Relaxed point defects in Sr4Hf3TiO12 (P-1)

Each is one defect in a periodic cell, named by the atoms that it adds and removes. Nearby atoms may have rearranged, and its site needn't be the most stable one. Unless it was free, the lattice is the bulk crystal's, which may come from another functional.

One interstitial Ti atom (Hf12O48Sr16Ti5, charge +4), loosely relaxed in r2SCAN:
81
Lattice="-11.4273 -0.0041 0.0106 -0.0081 -11.4313 0.0066 5.7049 -5.7126 8.0976" pbc="T T T"
Hf -5.741 -11.435 0.044
Hf -2.867 -8.567 0.039
O -7.008 -1.631 0.011
Hf -11.392 -11.453 0.069
O -4.497 -9.813 0.1
O -10.243 -4.096 0.056
Hf -2.872 -2.842 0.074
O -1.556 -10.156 0.232
O -1.629 -4.442 0.336
O -4.512 -4.051 0.28
O -7.427 -10.102 0.686
O -9.987 -9.797 0.657
O 0.019 -11.843 2.047
Sr -0.07 -2.951 2.036
Sr -8.561 -12.216 2.087
O -5.546 -11.734 2.051
Sr -2.908 -11.381 2.099
Ti -8.683 -9.654 2.13
Sr -5.619 -8.507 2.051
Sr -0.278 -8.493 2.086
O -2.901 -8.399 2.097
O -8.492 -7.925 2.079
O -5.847 -5.95 2.056
O 0.183 -5.968 2.051
Sr -2.94 -5.719 2.081
Sr -8.611 -5.519 2.093
O -8.564 -3.015 2.069
Sr -5.718 -2.872 2.132
O -2.858 -2.491 2.1
O -7.354 -9.985 3.518
O 1.481 -9.848 3.53
O -1.488 -4.255 3.766
O -4.278 -4.216 3.793
O -1.488 -10.02 3.884
Hf -0.007 -11.467 4.028
Hf -5.735 -11.444 4.041
O -4.325 -9.937 3.968
Ti -2.88 -8.58 4.043
Ti -2.855 -2.853 3.996
O -7.164 -12.97 4.105
O -1.441 -7.22 4.136
Hf -5.676 -5.684 4.095
Hf -0.061 -5.701 4.083
O -7.215 -4.332 4.057
O 1.416 -4.259 4.058
O 1.527 -12.896 4.155
O -4.245 -7.158 4.187
Ti 2.853 -2.975 4.154
O -4.257 -12.861 4.318
O -1.435 -12.907 4.311
Ti 2.858 -8.341 4.413
O -7.128 -7.212 4.499
O 1.477 -7.133 4.495
Sr 0.101 -14.306 5.946
Sr -2.814 -11.338 5.896
O -2.894 -14.73 5.976
Sr -5.737 -14.234 5.985
Sr 2.868 -11.561 6.049
O -6 -11.12 6.039
O 0.221 -11.103 6.022
O -2.84 -8.732 5.989
Sr -2.866 -5.852 5.988
O 2.855 -14.444 6.062
O 2.82 -8.999 6.079
Sr -5.598 -8.568 6.104
Sr -0.033 -8.551 6.134
O -0.329 -5.417 6.12
O -5.525 -5.348 6.137
Sr 2.952 -5.608 6.178
O -1.165 -13.103 7.735
O -4.132 -12.678 7.67
Hf -2.825 -14.134 7.807
O 4.433 -7.265 7.833
O 1.554 -6.954 7.802
O 4.468 -13.06 7.979
O 1.648 -12.637 8.027
Hf -2.863 -8.691 8.03
O -4.078 -7.005 7.969
Hf 0.017 -11.413 8.079
Hf 5.661 -11.419 8.083
O -1.692 -10.319 8.064

One interstitial Ti atom (Hf12O48Sr16Ti5, charge +3, atomic moments summing to 0.9 μB), loosely relaxed in r2SCAN:
81
Lattice="-11.4273 -0.0041 0.0106 -0.0081 -11.4313 0.0066 5.7049 -5.7126 8.0976" pbc="T T T"
Hf -2.868 -8.565 0.029
Hf -2.872 -2.84 0.04
O -7.004 -1.64 0.008
Hf -11.375 -11.431 0.077
Hf -5.759 -11.416 0.055
O -4.504 -9.799 0.105
O -10.254 -4.087 0.053
O -1.565 -10.159 0.235
O -1.63 -4.449 0.32
O -4.525 -4.044 0.257
O -7.404 -10.098 0.702
O -10.012 -9.793 0.672
O 0.017 -11.862 2.045
O -8.48 -7.91 2.019
O 0.168 -5.958 2.049
Sr -0.089 -2.955 2.032
Sr -8.552 -12.186 2.051
O -5.532 -11.75 2.053
Sr -2.907 -11.408 2.077
Sr -5.635 -8.513 2.055
Sr -0.283 -8.492 2.087
O -2.913 -8.383 2.092
O -5.819 -5.944 2.052
Sr -2.941 -5.709 2.075
Sr -8.611 -5.512 2.098
O -8.567 -3.001 2.06
Sr -5.701 -2.874 2.132
O -2.86 -2.514 2.096
Ti -8.685 -9.659 2.252
O -7.306 -10.009 3.6
O 1.405 -9.864 3.612
O -1.491 -4.26 3.778
O -4.271 -4.221 3.803
O -1.514 -10.038 3.863
Hf -0.008 -11.463 4.02
Hf -5.734 -11.443 4.037
O -4.319 -9.94 3.959
Ti -2.879 -8.586 4.038
O -7.206 -4.315 4.048
O 1.411 -4.243 4.045
Ti -2.855 -2.862 3.999
O -7.165 -12.969 4.097
O -1.442 -7.223 4.14
Hf -5.685 -5.695 4.099
Hf -0.049 -5.71 4.09
O 1.536 -12.881 4.154
O -4.235 -7.156 4.194
Ti 2.851 -2.962 4.151
O -4.25 -12.87 4.318
O -1.442 -12.916 4.31
Ti 2.859 -8.349 4.34
O -7.106 -7.179 4.485
O 1.469 -7.093 4.479
Sr 0.087 -14.305 5.934
Sr -2.812 -11.371 5.912
O -2.887 -14.723 5.996
Sr -5.714 -14.224 5.987
Sr 2.859 -11.514 6.028
O -5.986 -11.141 6.041
O 0.181 -11.115 6.024
O -2.827 -8.755 5.985
Sr -2.874 -5.838 5.982
O 2.864 -14.458 6.056
O 2.822 -8.981 6.086
Sr -5.626 -8.576 6.089
Sr 0.013 -8.544 6.111
O -0.334 -5.411 6.126
O -5.521 -5.335 6.141
Sr 2.947 -5.642 6.168
O -1.156 -13.114 7.742
O -4.13 -12.682 7.689
O 4.443 -7.264 7.84
O 1.55 -6.945 7.817
Hf -2.827 -14.159 7.857
O 4.48 -13.072 7.981
O 1.66 -12.622 8.013
Hf -2.867 -8.694 8.017
O -4.075 -7.004 7.959
Hf 0.012 -11.421 8.076
Hf 5.67 -11.427 8.078
O -1.704 -10.329 8.076

O in place of one Sr atom (Hf12O49Sr15Ti4, charge -2), loosely relaxed in r2SCAN:
80
Lattice="-11.4273 -0.0041 0.0106 -0.0081 -11.4313 0.0066 5.7049 -5.7126 8.0976" pbc="T T T"
Hf -2.858 -8.552 0.009
Hf -5.748 -5.705 0.049
O -7.403 -10.198 0.108
O -7.288 -4.405 0.059
O -10.285 -3.987 0.146
Hf -8.58 -2.878 0.067
Hf -2.849 -2.851 0.059
O -1.666 -10.221 0.232
O -4.519 -9.759 0.247
O -1.659 -4.498 0.205
O -10.218 -9.756 0.281
O -4.503 -4.044 0.284
O -9.198 -7.478 1.701
O -5.726 -11.678 2.039
O 0.034 -11.744 2.04
O -0.143 -5.992 2.022
Sr -2.935 -11.394 2.119
Sr -8.626 -11.338 2.072
Sr -5.707 -8.549 2.138
Sr -0.106 -8.549 2.109
O -2.831 -8.281 2.096
O -5.584 -6.038 2.052
Sr -2.885 -5.691 2.089
Sr -0.079 -2.875 2.097
Sr -5.81 -2.831 2.111
O -8.527 -2.518 2.1
O -2.766 -2.519 2.073
O -8.277 -8.56 2.168
O 1.398 -9.874 3.823
O -4.298 -4.185 3.809
O -7.238 -9.994 3.876
O -1.524 -10.02 3.877
O -4.308 -9.902 3.869
O -1.505 -4.292 3.852
O 1.364 -4.115 3.91
Hf -5.768 -5.694 4.035
Hf 0.092 -5.715 4.013
O -7.158 -4.196 3.955
Ti -8.572 -2.877 4.03
Ti -2.852 -14.308 4.095
Hf -5.735 -11.405 4.089
Hf 0.034 -11.412 4.066
Ti -2.847 -8.522 4.096
O -4.204 -12.805 4.224
Ti 2.864 -8.553 4.219
O -7.129 -12.908 4.279
O -1.391 -12.926 4.291
O 1.539 -12.798 4.263
O -1.405 -7.214 4.277
O -4.211 -7.105 4.264
O -7.118 -7.226 4.394
O 1.479 -7.165 4.399
O -2.918 -14.591 5.984
O 2.796 -14.552 6.046
Sr 0.095 -14.271 6.014
Sr -5.659 -14.25 5.994
Sr -2.741 -11.389 5.991
O -2.904 -8.808 6.023
Sr -2.771 -5.711 6.041
Sr 2.92 -5.687 6.036
O -0.037 -5.391 6.046
Sr 2.937 -11.478 6.072
O 0.035 -11.116 6.076
O -5.883 -11.036 6.068
O 2.799 -8.918 6.052
Sr 0.027 -8.567 6.102
Sr -5.589 -8.542 6.069
O -5.703 -5.377 6.073
O -4.214 -12.68 7.438
O -1.225 -13.053 7.798
O 4.488 -7.331 7.836
O 4.476 -13.058 7.873
O 1.63 -12.632 7.895
O -1.245 -7.322 7.9
O -4.059 -6.899 7.886
O 1.622 -6.92 7.86
Hf -5.709 -17.124 8.112
Hf -0.044 -17.104 8.093
Hf -2.91 -14.168 8.087
Hf -5.665 -11.428 8.104

O in place of one Sr atom (Hf12O49Sr15Ti4, charge -4), loosely relaxed in r2SCAN:
80
Lattice="-11.4273 -0.0041 0.0106 -0.0081 -11.4313 0.0066 5.7049 -5.7126 8.0976" pbc="T T T"
Hf -8.565 -8.547 0.032
Hf -2.825 -2.875 0.005
O -4.522 -9.76 0.127
Hf -5.755 -5.716 0.057
Hf -8.605 -2.91 0.06
O -7.362 -10.253 0.161
O -10.229 -9.762 0.172
O -7.312 -4.449 0.211
O -1.627 -10.225 0.333
Hf 0.113 -5.712 0.318
O -1.618 -4.51 0.275
O -4.491 -4.061 0.28
O -5.623 -11.685 2.037
O -0.711 -6.579 2.047
O 0.991 -4.994 2.027
Sr -0.015 -2.817 2.044
O 0.144 -11.675 2.059
Sr -8.602 -11.389 2.113
Sr -2.968 -11.402 2.117
Sr -0.132 -8.812 2.092
Sr -5.736 -8.618 2.103
O -8.501 -8.525 2.103
O -2.959 -8.368 2.109
O -5.555 -6.086 2.061
Sr -2.973 -5.735 2.073
Sr -5.859 -2.854 2.092
O -8.623 -2.512 2.114
O -2.806 -2.535 2.1
Hf 0.128 -5.718 3.698
O -1.537 -10.087 3.84
O -1.481 -4.334 3.793
O -7.208 -10.037 3.926
O -4.326 -9.922 3.947
O 1.394 -9.91 3.911
O -7.165 -4.237 3.89
O -4.29 -4.207 3.856
Ti -8.581 -8.545 4.006
Hf -5.765 -5.719 4.04
Ti -2.824 -2.892 4.038
Hf 0.032 -11.458 4.12
Hf -5.703 -11.443 4.122
Ti -2.822 -8.53 4.115
Ti 2.849 -2.911 4.059
O -7.087 -12.939 4.212
O 1.488 -7.187 4.239
O -1.342 -12.991 4.258
O -4.14 -12.83 4.269
O -7.121 -7.252 4.293
O -1.425 -7.293 4.343
O -4.209 -7.111 4.336
O 1.42 -4.077 4.257
O 1.573 -12.777 4.359
Sr 2.827 -5.677 5.91
O -2.832 -14.594 6.02
Sr 0.071 -14.357 6.03
O -2.788 -8.849 6.035
Sr -5.68 -8.655 5.99
Sr 0.058 -8.526 6.018
Sr -2.678 -5.736 5.987
O -0.044 -5.538 6.012
O 2.986 -14.545 6.077
Sr -5.644 -14.221 6.057
Sr 3.057 -11.476 6.107
Sr -2.857 -11.388 6.077
O -5.768 -11.234 6.116
O -0.104 -11.101 6.109
O 2.842 -8.864 6.065
O -5.833 -5.403 6.075
O 4.491 -13.065 7.813
O -4.115 -12.71 7.818
O -1.187 -13.113 7.892
O 1.65 -12.627 7.866
O -4.597 -9.617 7.933
O 1.713 -6.894 7.887
O -3.975 -6.836 7.89
O -1.178 -7.394 7.957
O 4.574 -7.402 7.953
Hf 0.013 -5.729 8.039
Hf 2.892 -14.258 8.104
Hf -5.685 -5.732 8.078

O in place of one Sr atom (Hf12O49Sr15Ti4, charge -1, atomic moments summing to 0.9 μB), loosely relaxed in r2SCAN:
80
Lattice="-11.4273 -0.0041 0.0106 -0.0081 -11.4313 0.0066 5.7049 -5.7126 8.0976" pbc="T T T"
Hf -11.408 -11.401 0.022
Hf -5.747 -5.712 0.041
O -7.298 -4.425 0.02
O -10.272 -4.019 0.142
Hf -8.585 -2.893 0.072
Hf -2.856 -2.851 0.085
O -7.384 -10.152 0.22
O -1.645 -10.2 0.236
O -4.504 -9.783 0.214
O -10.195 -9.725 0.347
O -1.648 -4.481 0.282
O -4.498 -4.055 0.319
O -8.723 -7.043 1.663
O -5.684 -11.691 2.042
O 0.008 -11.732 2.047
O -0.061 -6.076 2.017
Sr -8.631 -11.412 2.078
Sr -2.933 -11.379 2.127
Sr -5.693 -8.589 2.101
Sr -0.173 -8.593 2.124
O -2.829 -8.317 2.094
O -5.637 -6.065 2.052
Sr -2.911 -5.724 2.099
Sr -0.059 -2.87 2.082
Sr -5.804 -2.83 2.12
O -8.529 -2.553 2.098
O -2.792 -2.495 2.103
O -8.435 -8.269 2.156
O -7.234 -9.942 3.768
O 1.443 -9.896 3.774
O -1.484 -4.278 3.813
O -4.287 -4.203 3.802
O -1.496 -10.001 3.901
O -4.297 -9.918 3.89
O 1.382 -4.158 3.918
Hf -5.788 -5.711 4.038
Hf 0.08 -5.732 4.006
O -7.145 -4.194 3.959
Ti -8.582 -2.9 4.024
Ti -2.857 -2.885 4.048
Hf -5.748 -11.406 4.08
Hf 0.024 -11.426 4.073
Ti -2.867 -8.529 4.098
O -7.161 -12.882 4.245
O 1.505 -12.839 4.234
O -4.231 -7.122 4.242
O -1.412 -12.913 4.306
O -4.239 -12.83 4.272
Ti 2.851 -8.584 4.291
O -1.421 -7.206 4.253
O -7.134 -7.233 4.429
O 1.473 -7.199 4.377
O -2.898 -14.649 5.997
O 2.794 -14.534 6.035
Sr -5.702 -14.259 5.99
Sr 0.087 -14.294 5.986
Sr -2.762 -11.37 5.967
O -2.92 -8.778 6.023
Sr -2.786 -5.764 6.013
Sr 2.914 -5.677 6.039
O -0.073 -5.409 6.048
Sr 2.907 -11.527 6.07
O 0.107 -11.102 6.073
O -5.918 -11.021 6.062
O 2.799 -8.962 6.089
Sr -0.012 -8.571 6.116
Sr -5.595 -8.528 6.088
O -5.675 -5.373 6.081
O -4.229 -12.714 7.476
O -1.219 -13.062 7.736
O 1.615 -6.929 7.845
O 4.448 -13.039 7.86
O 1.628 -12.639 7.933
O -1.263 -7.315 7.924
O 4.475 -7.314 7.852
O -4.064 -6.902 7.912
Hf -2.89 -14.198 7.97
Hf -0.044 -17.116 8.1
Hf 2.841 -14.271 8.099
Hf -5.693 -11.431 8.107

O in place of one Sr atom (Hf12O49Sr15Ti4, charge -3, atomic moments summing to 0.9 μB), loosely relaxed in r2SCAN:
80
Lattice="-11.4273 -0.0041 0.0106 -0.0081 -11.4313 0.0066 5.7049 -5.7126 8.0976" pbc="T T T"
Hf -8.566 -8.544 0.033
Hf -2.817 -8.542 0.008
Hf -8.591 -2.902 0.048
Hf -5.752 -5.72 0.056
O -7.361 -10.244 0.188
O -10.225 -9.767 0.169
O -4.513 -9.755 0.155
Hf 0.091 -5.724 0.161
O -7.307 -4.446 0.189
O -1.619 -10.213 0.328
O -1.611 -4.504 0.275
O -4.492 -4.06 0.264
O -5.609 -11.696 2.039
O -0.599 -6.488 2.042
O 0.917 -5.173 2.041
Sr -0.05 -2.837 2.048
O 0.135 -11.689 2.056
Sr -8.605 -11.41 2.111
Sr -2.944 -11.416 2.114
Sr -0.09 -8.797 2.097
Sr -5.754 -8.597 2.099
O -8.548 -8.498 2.106
O -2.887 -8.315 2.108
O -5.541 -6.065 2.06
Sr -2.964 -5.699 2.073
Sr -5.842 -2.86 2.094
O -8.657 -2.566 2.11
O -2.813 -2.555 2.099
O -1.517 -10.062 3.843
O -1.474 -4.326 3.803
O -7.198 -10.024 3.894
O -4.306 -9.92 3.922
O 1.411 -9.933 3.915
Hf 0.092 -5.732 3.878
O -7.156 -4.227 3.903
O -4.287 -4.209 3.872
Ti -8.579 -8.546 4.012
Hf -5.762 -5.72 4.038
Hf 0.031 -11.461 4.108
Hf -5.707 -11.435 4.1
Ti -2.823 -8.524 4.106
Ti -2.833 -2.883 4.055
Ti 2.852 -2.912 4.061
O -7.107 -12.927 4.192
O 1.415 -4.116 4.221
O -1.364 -12.975 4.252
O -4.156 -12.834 4.28
O 1.554 -12.806 4.349
O -7.12 -7.251 4.281
O -1.416 -7.256 4.345
O 1.477 -7.199 4.296
O -4.206 -7.117 4.326
Sr 2.865 -5.687 5.934
O -2.82 -14.594 6.02
Sr 0.076 -14.33 6.037
Sr -5.651 -14.245 6.036
Sr -2.82 -11.392 6.049
O -2.798 -8.842 6.028
Sr -5.674 -8.628 5.997
Sr 0.049 -8.558 6.045
Sr -2.718 -5.725 6.01
O -0.063 -5.506 6.03
O 2.964 -14.545 6.071
Sr 3.013 -11.465 6.072
O -5.788 -11.198 6.104
O -0.093 -11.128 6.105
O 2.861 -8.873 6.06
O -5.825 -5.419 6.075
O 4.49 -13.05 7.802
O -4.114 -12.709 7.764
O -1.181 -13.119 7.915
O 1.654 -12.624 7.869
O -3.984 -6.85 7.89
O 1.704 -6.895 7.873
O -4.593 -9.637 7.982
O -1.183 -7.384 7.974
O 4.564 -7.396 7.953
Hf 2.875 -8.584 8.094
Hf -5.687 -5.732 8.084
Hf 0.014 -5.721 8.065

O in place of one Hf atom (Hf11O49Sr16Ti4, charge +2, atomic moments summing to 1.7 μB), loosely relaxed in r2SCAN:
80
Lattice="-11.4273 -0.0041 0.0106 -0.0081 -11.4313 0.0066 5.7049 -5.7126 8.0976" pbc="T T T"
Hf -5.724 -11.393 0.013
Hf -5.719 -5.718 0.027
Hf -8.555 -2.96 0.024
Hf -2.965 -2.88 0.048
O -10.313 -3.949 0.094
O -0.684 -0.143 0.085
O -1.735 -10.693 0.18
O -7.332 -10.151 0.173
O -4.449 -9.781 0.175
O -1.658 -4.447 0.219
O -4.547 -4.004 0.228
O -7.366 -4.558 0.302
O -10.14 -9.669 0.495
O -5.663 -11.682 2.042
Sr -8.75 -11.375 1.952
O -2.825 -8.377 2.041
O -5.569 -6.066 2.015
O 0.044 -5.901 2.031
Sr -5.789 -8.611 2.104
O -8.642 -8.338 2.062
Sr -2.903 -5.718 2.125
Sr -0.066 -2.953 2.111
Sr -5.822 -2.823 2.14
O -8.594 -2.673 2.101
O -2.793 -2.532 2.076
O 0.268 -11.968 2.179
Sr -3.062 -11.43 2.207
Sr -0.095 -8.503 2.168
Sr -8.666 -5.753 2.156
O -1.51 -10.041 3.764
O -7.21 -4.293 3.831
O -4.277 -4.215 3.799
O -7.257 -9.995 3.859
O -4.317 -9.946 3.924
O -1.511 -4.259 3.905
O 1.426 -4.238 3.933
O 1.401 -9.918 3.967
Hf -5.718 -5.716 4.041
Ti -8.565 -2.878 4.02
Ti -2.9 -14.267 4.055
Hf -5.788 -11.431 4.062
Hf -0.055 -11.406 4.132
Ti -2.886 -8.574 4.063
Ti 2.828 -8.578 4.082
O -7.186 -7.2 4.137
Hf -0.031 -5.709 4.064
O -7.178 -12.943 4.232
O -4.275 -12.864 4.222
O 1.432 -12.876 4.236
O -4.215 -7.191 4.218
O -1.448 -7.219 4.192
O 1.455 -7.153 4.235
O -1.494 -12.903 4.331
Sr 2.891 -11.354 5.932
Sr 2.874 -5.728 5.95
O 2.887 -14.562 6.049
O -3.008 -14.536 6.044
Sr -5.697 -14.355 6.03
Sr 0.04 -14.33 5.978
Sr -2.868 -11.432 5.975
O -2.81 -8.879 6.01
Sr -5.642 -8.517 6.013
Sr 0.015 -8.506 6.022
Sr -2.895 -5.649 5.978
O -5.668 -5.439 5.988
O -5.847 -11.147 6.075
O -0.058 -11.085 6.105
O 2.916 -8.741 6.053
O -0.062 -5.461 6.068
O -1.124 -13.108 7.905
O 1.742 -12.551 7.862
O -3.994 -12.506 7.924
O -1.287 -7.333 7.942
O 1.62 -6.921 7.867
O -3.757 -6.839 7.897
O 4.597 -13.187 7.982
O 4.581 -7.155 7.95
Hf -2.821 -14.206 8.061
Hf 2.797 -14.167 8.076
Hf -5.733 -11.428 8.094

O in place of one Hf atom (Hf11O49Sr16Ti4, charge -2), loosely relaxed in r2SCAN:
80
Lattice="-11.4273 -0.0041 0.0106 -0.0081 -11.4313 0.0066 5.7049 -5.7126 8.0976" pbc="T T T"
Hf -5.718 -11.408 0.035
Hf -0.015 -11.415 0.017
Hf -5.752 -5.72 0.028
Hf -0.014 -5.719 0.029
Hf -8.591 -2.849 0.048
Hf -8.563 -8.574 0.054
O -1.705 -4.565 0.116
O -4.541 -4.063 0.146
O -1.721 -10.234 0.182
O -4.587 -9.703 0.156
O -7.411 -10.26 0.31
O -10.248 -9.734 0.282
O -7.395 -4.519 0.306
O -10.262 -4.052 0.312
O -0.088 -11.682 1.946
O -5.514 -11.744 2.038
O -8.338 -8.12 2.035
O -5.589 -6.109 1.965
O 0.003 -6.102 2.049
O -2.767 -2.634 2.017
Sr -0.167 -8.713 2.148
Sr -5.817 -8.636 2.127
O -2.814 -8.317 2.101
Sr -8.737 -5.651 2.105
Sr -2.943 -5.656 2.053
Sr -5.817 -2.847 2.081
O -8.542 -2.561 2.095
Sr -2.727 -11.55 2.171
Sr -8.934 -11.423 2.239
Sr -0.055 -2.638 2.292
O 1.575 -9.66 3.617
O -4.387 -4.192 3.706
O -7.192 -10.082 3.84
O -7.275 -4.417 3.764
O -4.297 -9.878 3.88
O -1.645 -4.517 3.87
O 1.309 -4.16 3.856
Hf -5.681 -11.446 4.039
Ti -8.55 -8.539 4.034
Hf -5.731 -5.673 4.036
Ti 2.847 -14.232 4.077
O -1.75 -10.275 4.085
Ti -2.926 -8.479 4.138
Hf -0.004 -5.72 4.061
Ti -2.84 -2.904 4.119
O -1.449 -13.233 4.29
O -7.008 -13.02 4.254
O 1.689 -12.872 4.297
O -4.16 -12.842 4.272
O -1.289 -7.432 4.285
O -6.939 -7.292 4.29
O -4.091 -7.041 4.278
O 1.64 -6.986 4.279
O -0.396 -10.464 4.587
Sr 0.164 -14.173 5.938
Sr 2.942 -11.404 5.949
O 2.887 -14.628 6.025
Sr -2.825 -11.53 6.024
O -0.369 -10.942 6.013
O 2.83 -8.866 5.988
Sr -5.652 -8.597 6.042
Sr 2.995 -5.727 6.03
O -5.726 -5.336 6.031
O -3.016 -14.669 6.055
Sr -5.614 -14.255 6.068
O -5.718 -11.159 6.079
O -2.979 -8.823 6.071
Sr 0.208 -8.461 6.081
Sr -2.762 -5.72 6.095
O -0.122 -5.444 6.078
O -1.239 -13.053 7.706
O 1.599 -12.619 7.701
O 4.474 -7.342 7.769
O 1.634 -6.933 7.815
O 4.47 -13.084 7.884
O -4.086 -12.643 7.893
O -1.202 -7.386 7.915
O -4.075 -6.906 7.896
Hf 2.823 -14.289 8.093
Hf 2.87 -8.572 8.089

O in place of one Hf atom (Hf11O49Sr16Ti4, charge -4), loosely relaxed in r2SCAN:
80
Lattice="-11.4273 -0.0041 0.0106 -0.0081 -11.4313 0.0066 5.7049 -5.7126 8.0976" pbc="T T T"
Hf -5.738 -11.411 0.012
Hf -8.587 -8.563 0.031
Hf -2.849 -8.579 0.014
Hf -5.716 -5.72 0.041
Hf -0.003 -5.721 0.032
Hf -2.889 -2.842 0.036
Hf 0.014 -11.449 0.054
O -1.723 -10.247 0.119
O -7.406 -10.238 0.332
O -4.533 -9.753 0.3
O -7.368 -4.516 0.281
O -1.656 -4.491 0.341
O -10.233 -4.05 0.346
O -4.504 -4.068 0.342
O -10.239 -9.767 0.356
O 0.649 -12.214 1.871
O -5.712 -11.73 2.079
Sr -2.971 -11.387 2.137
O -0.492 -11.32 2.088
Sr -5.853 -8.594 2.116
O -2.813 -8.278 2.1
O -8.451 -8.175 2.111
O -5.653 -6.118 2.093
O 0.068 -6.064 2.076
Sr -3.009 -5.734 2.109
Sr -8.706 -5.645 2.105
Sr -5.838 -2.857 2.124
O -8.431 -2.524 2.062
O -2.866 -2.53 2.115
Sr -0.162 -8.735 2.226
Sr -0.261 -2.949 2.173
Sr -8.618 -11.365 2.293
O 1.482 -9.709 3.843
O -1.651 -4.462 3.823
O -7.292 -4.413 3.822
O -4.434 -4.138 3.839
O 1.314 -4.123 3.81
O -7.25 -10.038 3.912
O -4.422 -9.834 3.851
Ti 2.832 -14.241 4.046
O -1.687 -9.946 3.955
Ti -2.87 -14.273 4.098
Hf -5.717 -11.421 4.131
Ti -2.872 -8.611 4.093
Ti 2.825 -8.524 4.064
Hf -5.728 -5.712 4.1
Hf -0.014 -5.709 4.097
O -1.428 -13.228 4.326
O -6.982 -13.032 4.28
O 1.755 -12.852 4.309
O -4.136 -12.735 4.336
O -1.339 -7.266 4.338
O -4.146 -7.026 4.341
O 1.589 -6.992 4.325
O -7.032 -7.271 4.397
Sr 0.202 -14.043 5.942
Sr -2.46 -11.474 5.871
Sr 2.702 -11.341 5.942
Sr 0.03 -8.792 5.861
O 2.813 -14.603 6.047
Sr -2.751 -5.719 6.002
O -3.028 -14.649 6.095
Sr -5.634 -14.283 6.074
O -5.855 -11.08 6.13
O -2.949 -8.955 6.07
O 2.747 -8.829 6.1
Sr -5.588 -8.539 6.063
Sr 2.983 -5.706 6.063
O -5.777 -5.342 6.12
O -0.056 -5.265 6.096
O 0.029 -11.174 6.199
O -4.066 -6.962 7.635
O -1.185 -7.375 7.797
O -1.195 -13.126 7.876
O 4.538 -13.112 7.94
O -4.032 -12.587 7.857
O 1.692 -12.612 7.909
O 4.499 -7.379 7.903
O 1.671 -6.852 7.96
Hf -2.877 -8.549 8.103

O in place of one Hf atom (Hf11O49Sr16Ti4, charge -6), loosely relaxed in r2SCAN:
80
Lattice="-11.4273 -0.0041 0.0106 -0.0081 -11.4313 0.0066 5.7049 -5.7126 8.0976" pbc="T T T"
O -4.54 -9.713 0.039
Hf -2.839 -8.605 0.048
Hf -11.368 -5.703 0.028
Hf -5.613 -5.7 0.04
Hf -2.849 -2.863 0.035
O -7.347 -4.558 0.231
O -7.396 -10.27 0.299
O -1.612 -10.22 0.281
O -10.228 -9.725 0.304
O -1.603 -4.5 0.275
O -10.209 -4.012 0.302
O -4.487 -4.046 0.38
O 0.131 -11.835 1.913
Sr -5.897 -8.635 1.883
O -5.597 -11.633 2.032
O -8.413 -8.174 2.038
O 0.22 -6.036 2.033
O -8.406 -2.527 2.03
O -2.987 -8.417 2.103
O -5.714 -6.184 2.061
O -2.773 -2.557 2.052
Sr -0.153 -8.618 2.188
Sr -2.823 -5.841 2.2
Sr -8.56 -5.683 2.176
Sr -5.662 -2.78 2.235
Sr -2.303 -11.575 2.312
Sr -8.877 -11.408 2.287
Sr 0.012 -2.795 2.26
O -4.214 -4.354 3.67
O 1.439 -9.641 3.75
O -7.103 -4.303 3.785
O -1.448 -4.333 3.769
O 1.51 -4.174 3.836
O -7.402 -10.16 3.854
O -1.435 -9.732 3.892
O -5.07 -9.247 3.94
Ti -8.447 -14.209 4.061
Hf -5.519 -11.283 4.063
O -3.541 -10.867 4.11
Ti -3.097 -8.893 4.079
Ti -8.531 -8.622 4.078
Hf -5.626 -5.784 4.068
Hf 0.079 -5.707 4.075
Ti -2.866 -2.904 4.091
O -4.401 -13.178 4.235
O 1.684 -12.937 4.228
O -1.312 -7.117 4.208
O -1.509 -13.125 4.294
O -7.043 -12.927 4.254
O -7.095 -7.19 4.387
O -4.055 -7.007 4.397
O 1.618 -7.017 4.355
Sr 0.023 -8.781 5.697
Sr 0.198 -14.097 5.878
Sr 2.821 -11.429 5.884
O -2.962 -14.718 6.045
Sr -2.364 -11.516 6.005
Sr -2.642 -5.806 5.981
Sr 3.005 -5.719 6.033
O 2.988 -14.557 6.061
Sr -5.674 -14.228 6.07
O -5.834 -11.129 6.099
O -2.95 -8.947 6.063
O 2.814 -8.924 6.06
Sr -5.627 -8.526 6.138
O -5.75 -5.297 6.064
O -0.048 -5.274 6.066
O 0.143 -11.179 6.197
O -1.159 -7.377 7.732
O -1.154 -13.13 7.795
O -3.996 -12.606 7.769
O 4.459 -7.29 7.815
O -4.022 -6.931 7.767
O 1.669 -6.911 7.838
O 4.561 -13.099 8.049
O 1.77 -12.597 7.951
Hf -5.651 -17.135 8.106
Hf -2.852 -14.3 8.097
Hf -2.794 -8.575 8.102
Hf 0.038 -5.721 8.079
